Relaxed structures: Pm-3m YB6(111) on P-3m1 BaMg2As2(0001)

4 cells of YB6(111) on 7 of BaMg2As2(0001), with [01-1] along [5-4-10]; the film is strained by +2.3% and +2.3% in the plane and −2.1% along its normal. The learned potential PET-MAD placed the film on the substrate, for up to three pairs of terminations. DFT then relaxed up to 6 Å on each side of the interface, with the rest of the substrate held and the rest of the film rigid, and the same atoms of each slab alone.

The interface (42 As, 120 B, 21 Ba, 42 Mg and 20 Y atoms), relaxed in r2SCAN+rVV10:
245
Lattice="-2.234 11.6083 0 -8.9361 -7.7389 0 0 0 46.08" pbc="T T F"
Mg -8.941 -2.578 6.638
Mg -4.473 -2.578 6.638
Mg -6.707 1.292 6.638
Mg -2.239 1.292 6.638
Mg -8.941 5.161 6.638
Mg -4.473 5.161 6.638
Mg -2.239 9.03 6.638
As -8.939 -5.159 7.215
As -6.705 -1.289 7.215
As -2.237 -1.289 7.215
As -8.939 2.58 7.215
As -4.471 2.58 7.215
As -6.705 6.449 7.215
As -2.237 6.449 7.215
Ba -8.934 -7.734 9.412
Ba -6.7 -3.865 9.412
Ba -8.934 0.005 9.412
Ba -4.466 0.005 9.412
Ba -6.7 3.874 9.412
Ba -2.232 3.874 9.412
Ba -4.466 7.744 9.412
As -8.936 -2.58 11.518
As -4.468 -2.58 11.518
As -6.702 1.29 11.518
As -2.234 1.29 11.518
As -8.936 5.159 11.518
As -4.468 5.159 11.518
As -2.234 9.029 11.518
Mg -8.936 -5.159 12.316
Mg -6.702 -1.29 12.316
Mg -2.234 -1.29 12.316
Mg -8.936 2.58 12.316
Mg -4.468 2.58 12.316
Mg -6.702 6.449 12.316
Mg -2.234 6.449 12.316
Mg -8.936 -2.58 14.214
Mg -4.468 -2.58 14.214
Mg -6.702 1.29 14.214
Mg -2.234 1.29 14.214
Mg -8.936 5.159 14.214
Mg -4.468 5.159 14.214
Mg -2.234 9.029 14.214
As -8.936 -5.159 15.012
As -6.702 -1.29 15.012
As -2.234 -1.29 15.012
As -8.936 2.58 15.012
As -4.468 2.58 15.012
As -6.702 6.449 15.012
As -2.234 6.449 15.012
Ba -6.702 -3.869 17.129
Ba -8.936 0 17.129
Ba -4.468 0 17.129
Ba 0 0 17.129
Ba -6.702 3.869 17.129
Ba -2.234 3.869 17.129
Ba -4.468 7.739 17.129
As -8.936 -2.58 19.247
As -4.468 -2.58 19.247
As -6.702 1.29 19.247
As -2.234 1.29 19.247
As -8.936 5.159 19.247
As -4.468 5.159 19.247
As -2.234 9.029 19.247
Mg -8.936 -5.159 20.045
Mg -6.702 -1.29 20.045
Mg -2.234 -1.29 20.045
Mg -8.936 2.58 20.045
Mg -4.468 2.58 20.045
Mg -6.702 6.449 20.045
Mg -2.234 6.449 20.045
Mg -8.936 -2.58 21.942
Mg -4.468 -2.58 21.942
Mg -6.702 1.29 21.942
Mg -2.234 1.29 21.942
Mg -8.936 5.159 21.942
Mg -4.468 5.159 21.942
Mg -2.234 9.029 21.942
As -8.936 -5.159 22.741
As -6.702 -1.29 22.741
As -2.234 -1.29 22.741
As -8.936 2.58 22.741
As -4.468 2.58 22.741
As -6.702 6.449 22.741
As -2.234 6.449 22.741
Ba -6.709 3.83 24.789
Ba -2.199 3.879 24.787
Ba -4.493 7.769 24.797
Ba -6.745 -3.867 24.9
Ba -8.909 0.034 24.893
Ba -4.451 -0.045 24.892
Ba -11.166 3.862 24.914
As -4.469 5.158 26.616
As -2.201 1.129 27.03
As -4.506 -2.819 27.122
As -9.114 -2.421 27.112
As -6.467 1.364 27.114
As -9.113 5.2 27.087
As -2.107 9.15 27.079
Mg -4.157 2.773 27.649
Mg -6.696 -1.291 27.651
Mg -6.686 6.082 27.655
Mg -2.549 6.606 27.653
Mg -9.095 -5 27.826
Mg -8.72 2.597 27.837
Mg -2.306 -1.466 27.865
B -2.461 1.595 29.274
B -8.508 5.201 29.307
B -2.372 8.605 29.308
B -2.821 3.242 29.719
B -6.901 4.665 29.726
B -3.639 7.476 29.713
B -6.964 -2.194 29.949
B -1.323 2.756 29.88
B -8.082 3.63 29.886
B -3.954 9.008 29.887
B -5.764 -1.119 29.954
B -7.295 -0.616 29.957
Y -4.343 -3.445 30.189
Y -9.685 -2.235 30.174
Y -5.999 1.792 30.183
B -2.939 0.342 30.324
B -9.983 1.088 30.348
Y -11.067 3.901 30.29
B -7.107 -5.358 30.353
B -3.81 4.341 30.438
B -5.448 4.972 30.434
B -4.088 6.065 30.424
B -8.782 -4.783 30.522
B -7.432 -3.663 30.455
B -2.601 -1.388 30.512
B -4.255 -0.783 30.455
B -8.34 0.52 30.463
B -8.654 2.244 30.509
B -6.707 -4.419 31.844
B -3.949 0.231 31.827
B -9.366 0.279 31.836
B -8.014 -5.561 31.885
B -8.365 -3.838 31.948
B -3.624 -1.493 31.938
B -2.302 -0.331 31.867
B -8.034 1.428 31.948
B -9.697 1.988 31.887
B -4.803 4.184 31.882
B -3.444 5.305 31.881
B -5.092 5.918 31.882
Y -2.228 2.642 32.424
Y -7.724 4.472 32.439
Y -3.347 8.212 32.425
Y -6.711 -1.336 32.576
B -8.525 -6.814 32.81
B -5.388 -4.057 32.758
B -4.083 -2.851 32.811
B -9.31 -2.769 32.819
B -9.713 -1.04 32.752
B -0.969 -0.146 32.805
B -4.922 1.186 32.753
B -6.629 1.71 32.818
B -5.288 2.89 32.78
B -10.518 3.062 32.813
B -2.077 5.536 32.785
B -5.961 7.001 32.783
B -5.107 -3.107 34.21
B -9.023 -1.749 34.211
B -0.621 0.776 34.223
B -5.884 0.957 34.21
B -4.571 2.123 34.196
B -6.239 2.686 34.222
B -10.136 4.026 34.227
B -1.41 4.824 34.229
B -1.76 6.542 34.202
B -6.988 6.78 34.203
B -5.667 7.936 34.221
B -2.561 10.651 34.228
Y -7.786 -4.523 34.681
Y -3.318 -0.654 34.681
Y -8.903 1.281 34.681
Y -4.435 5.15 34.681
B -6.01 -2.065 35.108
B -7.667 -1.49 35.108
B -6.339 -0.343 35.108
B -1.542 1.804 35.108
B -3.199 2.38 35.108
B -1.871 3.527 35.108
B -7.127 3.739 35.108
B -8.784 4.314 35.108
B -7.456 5.462 35.108
B -2.659 7.608 35.108
B -4.316 8.184 35.108
B -2.988 9.331 35.108
B -7.013 -2.272 36.522
B -5.663 -1.105 36.514
B -7.344 -0.522 36.514
B -2.545 1.597 36.522
B -1.195 2.764 36.514
B -2.877 3.348 36.514
B -8.13 3.532 36.522
B -6.78 4.699 36.514
B -8.461 5.283 36.514
B -3.663 7.401 36.522
B -2.312 8.569 36.514
B -3.993 9.152 36.514
Y -8.834 -7.559 36.893
Y -4.366 -3.69 36.893
Y -9.951 -1.755 36.893
Y -5.483 2.114 36.893
B -7.13 -5.286 37.417
B -8.777 -4.719 37.417
B -7.463 -3.578 37.424
B -2.663 -1.417 37.417
B -4.309 -0.85 37.417
B -2.995 0.292 37.424
B -8.247 0.518 37.417
B -9.894 1.085 37.417
B -8.58 2.227 37.424
B -3.779 4.387 37.417
B -5.426 4.954 37.417
B -4.112 6.096 37.424
B -8.118 -5.474 38.888
B -6.811 -4.335 38.874
B -8.444 -3.775 38.874
B -3.65 -1.605 38.888
B -2.343 -0.465 38.874
B -3.977 0.095 38.874
B -9.235 0.33 38.888
B -7.928 1.469 38.874
B -9.562 2.029 38.874
B -4.767 4.199 38.888
B -3.46 5.339 38.874
B -5.093 5.899 38.874
Y -6.647 -1.218 38.995
Y -2.179 2.651 38.995
Y -7.764 4.586 38.995
Y -3.296 8.456 38.995
B -5.353 -4.061 39.524
B -9.417 -2.655 39.528
B -0.885 -0.191 39.524
B -4.949 1.214 39.528
B -6.47 1.744 39.524
B -10.534 3.149 39.528
B -2.002 5.613 39.524
B -6.066 7.018 39.528
B -8.597 -6.874 39.552
B -4.129 -3.005 39.552
B -9.714 -1.07 39.552
B -5.246 2.799 39.552

The strained slab of Pm-3m YB6(111) alone (120 B and 20 Y atoms), relaxed in r2SCAN+rVV10:
140
Lattice="-2.234 11.6083 0 -8.9361 -7.7389 0 0 0 23.04" pbc="T T F"
B -7.037 -2.168 6.597
B -5.782 -1.13 6.617
B -7.299 -0.58 6.593
B -2.502 1.597 6.587
B -1.299 2.671 6.612
B -2.849 3.168 6.604
B -8.152 3.636 6.598
B -6.896 4.674 6.616
B -8.414 5.223 6.593
B -3.621 7.402 6.588
B -2.417 8.476 6.612
B -3.968 8.973 6.602
Y -8.835 -7.586 7.142
Y -9.94 -1.785 7.142
Y -5.414 1.752 7.143
Y -6.515 7.553 7.14
B -7.138 -5.266 7.285
B -8.798 -4.721 7.304
B -7.486 -3.572 7.289
B -2.67 -1.496 7.296
B -4.319 -0.91 7.305
B -2.983 0.204 7.277
B -8.257 0.538 7.286
B -9.917 1.084 7.304
B -8.603 2.233 7.29
B -3.786 4.307 7.297
B -5.435 4.894 7.305
B -4.099 6.007 7.278
B -8.116 -5.485 8.746
B -6.79 -4.342 8.731
B -8.456 -3.764 8.743
B -3.645 -1.67 8.74
B -2.313 -0.516 8.73
B -9.233 0.318 8.746
B -7.907 1.462 8.732
B -9.572 2.039 8.742
B -4.763 4.134 8.741
B -3.43 5.287 8.731
B -3.966 0.054 8.75
B -5.084 5.858 8.752
Y -6.649 -1.389 9.31
Y -2.174 2.575 9.311
Y -7.758 4.423 9.311
Y -3.297 8.381 9.309
B -8.565 -6.795 9.65
B -5.43 -4.106 9.643
B -4.091 -2.965 9.644
B -0.965 -0.221 9.642
B -6.547 1.698 9.644
B -5.209 2.839 9.644
B -2.083 5.583 9.642
B -9.345 -2.723 9.652
B -9.682 -0.992 9.65
B -4.867 1.106 9.66
B -10.462 3.081 9.652
B -5.985 6.911 9.66
B -5.094 -3.141 11.065
B -9.018 -1.77 11.072
B -0.633 0.737 11.068
B -5.879 0.939 11.073
B -4.547 2.085 11.07
B -6.211 2.663 11.066
B -10.135 4.034 11.071
B -1.41 4.82 11.072
B -1.75 6.541 11.068
B -6.997 6.744 11.073
B -5.664 7.89 11.071
B -2.527 10.624 11.072
Y -7.776 -4.546 11.527
Y -3.308 -0.677 11.527
Y -8.893 1.258 11.527
Y -4.425 5.128 11.527
B -6 -2.088 11.954
B -7.657 -1.513 11.954
B -6.329 -0.365 11.954
B -1.532 1.781 11.954
B -3.189 2.357 11.954
B -1.861 3.504 11.954
B -7.117 3.716 11.954
B -8.774 4.291 11.954
B -7.446 5.439 11.954
B -2.649 7.586 11.954
B -4.306 8.161 11.954
B -2.978 9.308 11.954
B -7.003 -2.295 13.367
B -5.653 -1.128 13.36
B -7.335 -0.545 13.359
B -2.535 1.574 13.367
B -1.185 2.742 13.36
B -2.866 3.325 13.359
B -8.12 3.509 13.367
B -6.77 4.676 13.36
B -8.451 5.26 13.359
B -3.652 7.378 13.367
B -2.302 8.546 13.36
B -3.984 9.129 13.359
Y -8.824 -7.582 13.738
Y -4.356 -3.713 13.738
Y -9.941 -1.778 13.738
Y -5.473 2.091 13.738
B -7.121 -5.309 14.262
B -8.767 -4.742 14.263
B -7.453 -3.6 14.269
B -2.652 -1.44 14.262
B -4.299 -0.873 14.263
B -2.985 0.269 14.269
B -8.238 0.495 14.262
B -9.884 1.062 14.263
B -8.57 2.204 14.269
B -3.769 4.364 14.262
B -5.416 4.932 14.263
B -4.102 6.073 14.269
B -8.108 -5.497 15.733
B -6.801 -4.358 15.719
B -8.434 -3.798 15.72
B -3.64 -1.628 15.733
B -2.333 -0.488 15.719
B -3.966 0.072 15.72
B -9.225 0.307 15.733
B -7.918 1.447 15.719
B -9.552 2.006 15.72
B -4.757 4.176 15.733
B -3.45 5.316 15.719
B -5.083 5.876 15.72
Y -6.637 -1.241 15.84
Y -2.169 2.629 15.84
Y -7.754 4.563 15.84
Y -3.286 8.433 15.84
B -8.587 -6.897 16.397
B -5.343 -4.083 16.369
B -4.119 -3.028 16.397
B -9.407 -2.678 16.374
B -9.704 -1.093 16.397
B -0.875 -0.214 16.369
B -4.939 1.192 16.374
B -6.46 1.721 16.369
B -5.236 2.777 16.397
B -10.524 3.126 16.374
B -1.992 5.59 16.369
B -6.056 6.996 16.374
